Relaxed structures: I41/amd Sn(100) on P63/mmc Sr(0001)

6 cells of Sn(100) on 7 of Sr(0001), with [013] along [5-4-10]; the film is strained by +2.5% and −3.1% in the plane and +1.1% along its normal. The learned potential PET-MAD placed the film on the substrate, for up to three pairs of terminations. DFT then relaxed up to 6 Å on each side of the interface, with the rest of the substrate held and the rest of the film rigid, and the same atoms of each slab alone.

The interface (Sn48Sr28), relaxed in r2SCAN+rVV10:
76
Lattice="-2.1377 11.1079 0 -8.5509 -7.4053 0 0 0 35.84" pbc="T T F"
Sr -8.542 -4.934 6.837
Sr -6.404 -1.231 6.837
Sr -2.129 -1.231 6.837
Sr -8.542 2.471 6.837
Sr -4.266 2.471 6.837
Sr -6.404 6.174 6.837
Sr -2.129 6.174 6.837
Sr -8.543 -2.46 10.286
Sr -4.267 -2.46 10.286
Sr -6.405 1.243 10.286
Sr -2.13 1.243 10.286
Sr -8.543 4.946 10.286
Sr -4.267 4.946 10.286
Sr -2.13 8.648 10.286
Sr -6.416 -1.27 13.729
Sr -8.579 -4.962 13.766
Sr -4.3 2.444 13.821
Sr -6.443 6.132 13.776
Sr -2.137 -1.257 13.932
Sr -8.598 2.428 13.861
Sr -2.174 6.194 13.865
Sr -8.592 -2.588 17.195
Sr -4.486 -2.538 17.331
Sr -6.529 1.135 17.335
Sr -8.455 4.909 17.329
Sr -2.18 1.367 17.434
Sr -4.302 4.804 17.366
Sr -2.232 8.755 17.945
Sn -6.593 -3.674 19.904
Sn -8.449 -0.956 19.985
Sn -4.491 2.497 19.967
Sn -7.881 2.666 19.97
Sn -1.541 3.693 20.005
Sn -6.412 5.411 20.026
Sn -8.031 -6.348 20.102
Sn -5.477 -0.399 20.073
Sn -3.371 6.176 20.159
Sn -3.217 -2.533 20.258
Sn -2.275 0.235 20.452
Sn -1.732 8.585 21.12
Sn -6.703 -3.233 22.889
Sn -7.629 2.149 22.943
Sn -4.7 3.158 22.895
Sn -7.635 -6.394 23.009
Sn -8.817 -0.799 22.978
Sn -5.559 -0.357 22.997
Sn -1.204 3.408 22.953
Sn -6.791 5.427 22.964
Sn -3.317 5.867 23.056
Sn -5.512 8.17 23.097
Sn -2.768 0.83 23.19
Sn -2.934 9.681 23.385
Sn -7.892 -6.189 26.023
Sn -6.568 -3.403 26.026
Sn -3.616 -2.487 26.023
Sn -8.706 -0.935 26.026
Sn -5.754 -0.018 26.023
Sn -2.293 0.3 26.026
Sn -7.892 2.45 26.023
Sn -4.431 2.768 26.026
Sn -1.479 3.685 26.023
Sn -6.569 5.237 26.026
Sn -3.616 6.153 26.023
Sn -2.293 8.939 26.026
Sn -7.685 -6.429 28.986
Sn -6.769 -3.161 28.99
Sn -3.409 -2.726 28.986
Sn -8.907 -0.693 28.99
Sn -5.547 -0.257 28.986
Sn -2.494 0.541 28.99
Sn -7.685 2.211 28.986
Sn -4.631 3.01 28.99
Sn -1.271 3.445 28.986
Sn -6.769 5.478 28.99
Sn -3.409 5.914 28.986
Sn -2.493 9.181 28.99

The strained slab of I41/amd Sn(100) alone (Sn48), relaxed in r2SCAN+rVV10:
48
Lattice="-2.1377 11.1079 0 -8.5509 -7.4053 0 0 0 22.4" pbc="T T F"
Sn -7.694 -6.415 6.782
Sn -6.771 -3.186 6.783
Sn -3.428 -2.728 6.782
Sn -8.912 -0.728 6.784
Sn -5.556 -0.244 6.781
Sn -2.499 0.506 6.784
Sn -7.703 2.208 6.781
Sn -4.634 2.985 6.782
Sn -1.29 3.443 6.781
Sn -6.774 5.443 6.783
Sn -3.418 5.927 6.781
Sn -2.496 9.156 6.782
Sn -7.739 -6.409 9.71
Sn -6.734 -3.211 9.712
Sn -3.462 -2.701 9.71
Sn -8.87 -0.741 9.713
Sn -5.601 -0.238 9.71
Sn -2.457 0.494 9.713
Sn -7.737 2.236 9.71
Sn -4.596 2.96 9.712
Sn -1.324 3.47 9.71
Sn -6.732 5.431 9.712
Sn -3.464 5.933 9.71
Sn -2.459 9.131 9.712
Sn -7.895 -6.202 12.678
Sn -6.572 -3.416 12.682
Sn -3.62 -2.499 12.678
Sn -8.71 -0.948 12.682
Sn -5.758 -0.031 12.678
Sn -2.297 0.287 12.682
Sn -7.896 2.437 12.678
Sn -4.434 2.755 12.682
Sn -1.482 3.672 12.678
Sn -6.572 5.224 12.682
Sn -3.62 6.14 12.678
Sn -2.297 8.926 12.682
Sn -7.688 -6.442 15.641
Sn -6.773 -3.174 15.645
Sn -3.413 -2.739 15.641
Sn -8.91 -0.706 15.645
Sn -5.551 -0.27 15.641
Sn -2.497 0.528 15.645
Sn -7.688 2.198 15.641
Sn -4.635 2.997 15.645
Sn -1.275 3.432 15.641
Sn -6.773 5.465 15.645
Sn -3.413 5.901 15.641
Sn -2.497 9.168 15.645
